Relaxed structures from a DFT study of CH3CHC adsorbed on Al-terminated γ-TiAl(110)

They can include metastable forms and reference structures, such as a clean host or a free molecule. Learned potentials proposed many of the starting structures, and made any amorphous part.

A slab (Al48C3H4Ti36), relaxed in rev-vdW-DF2 with the first 48 atoms held:
91
Lattice="12.1905 0 0 -4.0635 11.2331 0 0 0 25" pbc="T T F"
Al 0 1.404 6
Al 4.064 1.404 6
Al 8.127 1.404 6
Al 0 4.212 6
Al 4.064 4.212 6
Al 8.127 4.212 6
Al 0 7.021 6
Al 4.064 7.021 6
Al 8.127 7.021 6
Al 0 9.829 6
Al 4.064 9.829 6
Al 8.127 9.829 6
Ti 2.032 0 7.404
Ti 6.095 0 7.404
Ti 10.159 0 7.404
Ti 2.032 2.808 7.404
Ti 6.095 2.808 7.404
Ti 10.159 2.808 7.404
Ti -2.032 5.617 7.404
Ti 2.032 5.617 7.404
Ti 6.095 5.617 7.404
Ti -2.032 8.425 7.404
Ti 2.032 8.425 7.404
Ti 6.095 8.425 7.404
Al 0 1.404 8.808
Al 4.064 1.404 8.808
Al 8.127 1.404 8.808
Al 0 4.212 8.808
Al 4.064 4.212 8.808
Al 8.127 4.212 8.808
Al 0 7.021 8.808
Al 4.064 7.021 8.808
Al 8.127 7.021 8.808
Al 0 9.829 8.808
Al 4.064 9.829 8.808
Al 8.127 9.829 8.808
Ti 2.032 0 10.212
Ti 6.095 0 10.212
Ti 10.159 0 10.212
Ti 2.032 2.808 10.212
Ti 6.095 2.808 10.212
Ti 10.159 2.808 10.212
Ti -2.032 5.617 10.212
Ti 2.032 5.617 10.212
Ti 6.095 5.617 10.212
Ti -2.032 8.425 10.212
Ti 2.032 8.425 10.212
Ti 6.095 8.425 10.212
Al -0.004 1.407 11.627
Al 4.064 1.405 11.635
Al 8.127 1.402 11.629
Al 0 4.212 11.622
Al 4.062 4.209 11.629
Al 8.126 4.225 11.636
Al -0.016 7.026 11.633
Al 4.074 7.022 11.632
Al 8.129 7.021 11.649
Al -0.002 9.834 11.629
Al 4.064 9.829 11.631
Al 8.126 9.817 11.636
Ti 2.008 0.002 13.034
Ti 2.022 2.815 13.047
Ti 6.115 2.814 13.042
Ti 10.142 2.814 13.028
Ti 2.04 5.638 13.048
Ti 2.041 11.231 13.044
Ti 6.108 11.224 13.036
Ti -2.006 5.621 13.067
Ti 6.068 5.62 13.066
Ti -2.01 8.426 13.075
Ti 2.038 8.388 13.104
Ti 6.08 8.421 13.068
Al -0.02 4.184 14.331
Al -0.029 9.866 14.333
Al -0.009 1.405 14.36
Al 4.068 1.406 14.353
Al 8.129 1.406 14.363
Al 4.068 4.191 14.352
Al 8.131 4.226 14.358
Al 4.093 7.017 14.423
Al 8.143 7.018 14.369
Al 8.127 9.819 14.359
Al 4.09 9.856 14.353
Al -0.105 7.023 14.61
C 1.993 7.137 14.705
C 1.449 6.948 16.045
H 1.533 5.937 16.477
H 1.295 9.03 16.676
C 1.559 8.042 17.089
H 2.597 8.124 17.468
H 0.908 7.838 17.952

A slab (Al48C3H4Ti36), relaxed in rev-vdW-DF2 with the first 48 atoms held:
91
Lattice="12.1905 0 0 -4.0635 11.2331 0 0 0 25" pbc="T T F"
Al 0 1.404 6
Al 4.064 1.404 6
Al 8.127 1.404 6
Al 0 4.212 6
Al 4.064 4.212 6
Al 8.127 4.212 6
Al 0 7.021 6
Al 4.064 7.021 6
Al 8.127 7.021 6
Al 0 9.829 6
Al 4.064 9.829 6
Al 8.127 9.829 6
Ti 2.032 0 7.404
Ti 6.095 0 7.404
Ti 10.159 0 7.404
Ti 2.032 2.808 7.404
Ti 6.095 2.808 7.404
Ti 10.159 2.808 7.404
Ti -2.032 5.617 7.404
Ti 2.032 5.617 7.404
Ti 6.095 5.617 7.404
Ti -2.032 8.425 7.404
Ti 2.032 8.425 7.404
Ti 6.095 8.425 7.404
Al 0 1.404 8.808
Al 4.064 1.404 8.808
Al 8.127 1.404 8.808
Al 0 4.212 8.808
Al 4.064 4.212 8.808
Al 8.127 4.212 8.808
Al 0 7.021 8.808
Al 4.064 7.021 8.808
Al 8.127 7.021 8.808
Al 0 9.829 8.808
Al 4.064 9.829 8.808
Al 8.127 9.829 8.808
Ti 2.032 0 10.212
Ti 6.095 0 10.212
Ti 10.159 0 10.212
Ti 2.032 2.808 10.212
Ti 6.095 2.808 10.212
Ti 10.159 2.808 10.212
Ti -2.032 5.617 10.212
Ti 2.032 5.617 10.212
Ti 6.095 5.617 10.212
Ti -2.032 8.425 10.212
Ti 2.032 8.425 10.212
Ti 6.095 8.425 10.212
Al 0.009 1.418 11.634
Al 4.055 1.408 11.638
Al 8.127 1.404 11.628
Al 0.004 4.218 11.635
Al 4.053 4.214 11.636
Al 8.125 4.213 11.639
Al -0.001 7.023 11.636
Al 4.064 7.022 11.631
Al 8.128 7.009 11.631
Al -0.004 9.832 11.638
Al 4.066 9.82 11.63
Al 8.13 9.839 11.625
Ti 2.019 0.029 13.045
Ti 10.153 0.007 13.025
Ti -2.065 8.429 13.031
Ti 6.132 8.419 13.027
Ti 2.056 11.223 13.039
Ti 6.1 2.791 13.056
Ti 10.152 2.801 13.053
Ti -2.016 5.617 13.07
Ti 6.078 5.613 13.066
Ti 2.032 8.412 13.057
Ti 2.032 2.876 13.155
Ti 2.035 5.65 13.154
Al 4.112 1.356 14.35
Al -0.058 7.066 14.346
Al 4.132 7.067 14.335
Al -0.041 1.379 14.353
Al 8.133 1.397 14.357
Al -0.105 4.168 14.391
Al 4.153 4.154 14.377
Al 8.124 4.211 14.361
Al 8.127 7.01 14.357
Al -0.019 9.831 14.355
Al 4.08 9.824 14.355
Al 8.126 9.84 14.36
C 2.022 4.145 14.838
C 1.975 4.898 16.001
H 1.014 5.312 16.358
H 4.005 4.585 16.779
C 3.041 5.05 17.052
H 3.239 6.108 17.295
H 2.697 4.563 17.982

A slab (Al48C3H4Ti36), relaxed in rev-vdW-DF2 with the first 48 atoms held:
91
Lattice="12.1905 0 0 -4.0635 11.2331 0 0 0 25" pbc="T T F"
Al 0 1.404 6
Al 4.064 1.404 6
Al 8.127 1.404 6
Al 0 4.212 6
Al 4.064 4.212 6
Al 8.127 4.212 6
Al 0 7.021 6
Al 4.064 7.021 6
Al 8.127 7.021 6
Al 0 9.829 6
Al 4.064 9.829 6
Al 8.127 9.829 6
Ti 2.032 0 7.404
Ti 6.095 0 7.404
Ti 10.159 0 7.404
Ti 2.032 2.808 7.404
Ti 6.095 2.808 7.404
Ti 10.159 2.808 7.404
Ti -2.032 5.617 7.404
Ti 2.032 5.617 7.404
Ti 6.095 5.617 7.404
Ti -2.032 8.425 7.404
Ti 2.032 8.425 7.404
Ti 6.095 8.425 7.404
Al 0 1.404 8.808
Al 4.064 1.404 8.808
Al 8.127 1.404 8.808
Al 0 4.212 8.808
Al 4.064 4.212 8.808
Al 8.127 4.212 8.808
Al 0 7.021 8.808
Al 4.064 7.021 8.808
Al 8.127 7.021 8.808
Al 0 9.829 8.808
Al 4.064 9.829 8.808
Al 8.127 9.829 8.808
Ti 2.032 0 10.212
Ti 6.095 0 10.212
Ti 10.159 0 10.212
Ti 2.032 2.808 10.212
Ti 6.095 2.808 10.212
Ti 10.159 2.808 10.212
Ti -2.032 5.617 10.212
Ti 2.032 5.617 10.212
Ti 6.095 5.617 10.212
Ti -2.032 8.425 10.212
Ti 2.032 8.425 10.212
Ti 6.095 8.425 10.212
Al -0.001 1.406 11.636
Al 4.064 1.405 11.632
Al 8.128 1.392 11.631
Al -0.004 4.215 11.638
Al 4.066 4.203 11.63
Al 8.13 4.222 11.625
Al -0.008 7.024 11.638
Al 4.064 7.021 11.628
Al 8.135 7.034 11.634
Al -0.011 9.83 11.636
Al 4.062 9.829 11.639
Al 8.131 9.834 11.635
Ti 6.132 2.802 13.028
Ti 10.126 2.812 13.031
Ti 2.056 5.606 13.039
Ti 6.089 5.623 13.025
Ti 10.146 5.645 13.045
Ti 10.175 0 13.07
Ti 2.032 2.795 13.058
Ti 2.036 8.406 13.056
Ti 6.089 8.417 13.053
Ti 2.014 11.229 13.066
Ti 2.034 0.032 13.154
Ti -2.031 8.491 13.155
Al -0.058 1.449 14.346
Al 4.132 1.449 14.335
Al 0.048 6.972 14.35
Al 8.127 1.393 14.357
Al -0.018 4.214 14.355
Al 4.08 4.207 14.355
Al 8.126 4.223 14.36
Al 4.069 7.013 14.357
Al 8.086 6.995 14.353
Al 0.09 9.77 14.377
Al 4.061 9.826 14.361
Al 8.021 9.784 14.391
C -2.041 9.759 14.838
C -2.091 10.507 16.004
H -3.052 10.92 16.361
H -0.06 10.193 16.782
C -1.025 10.656 17.056
H 3.235 0.48 17.302
H -1.37 10.167 17.985
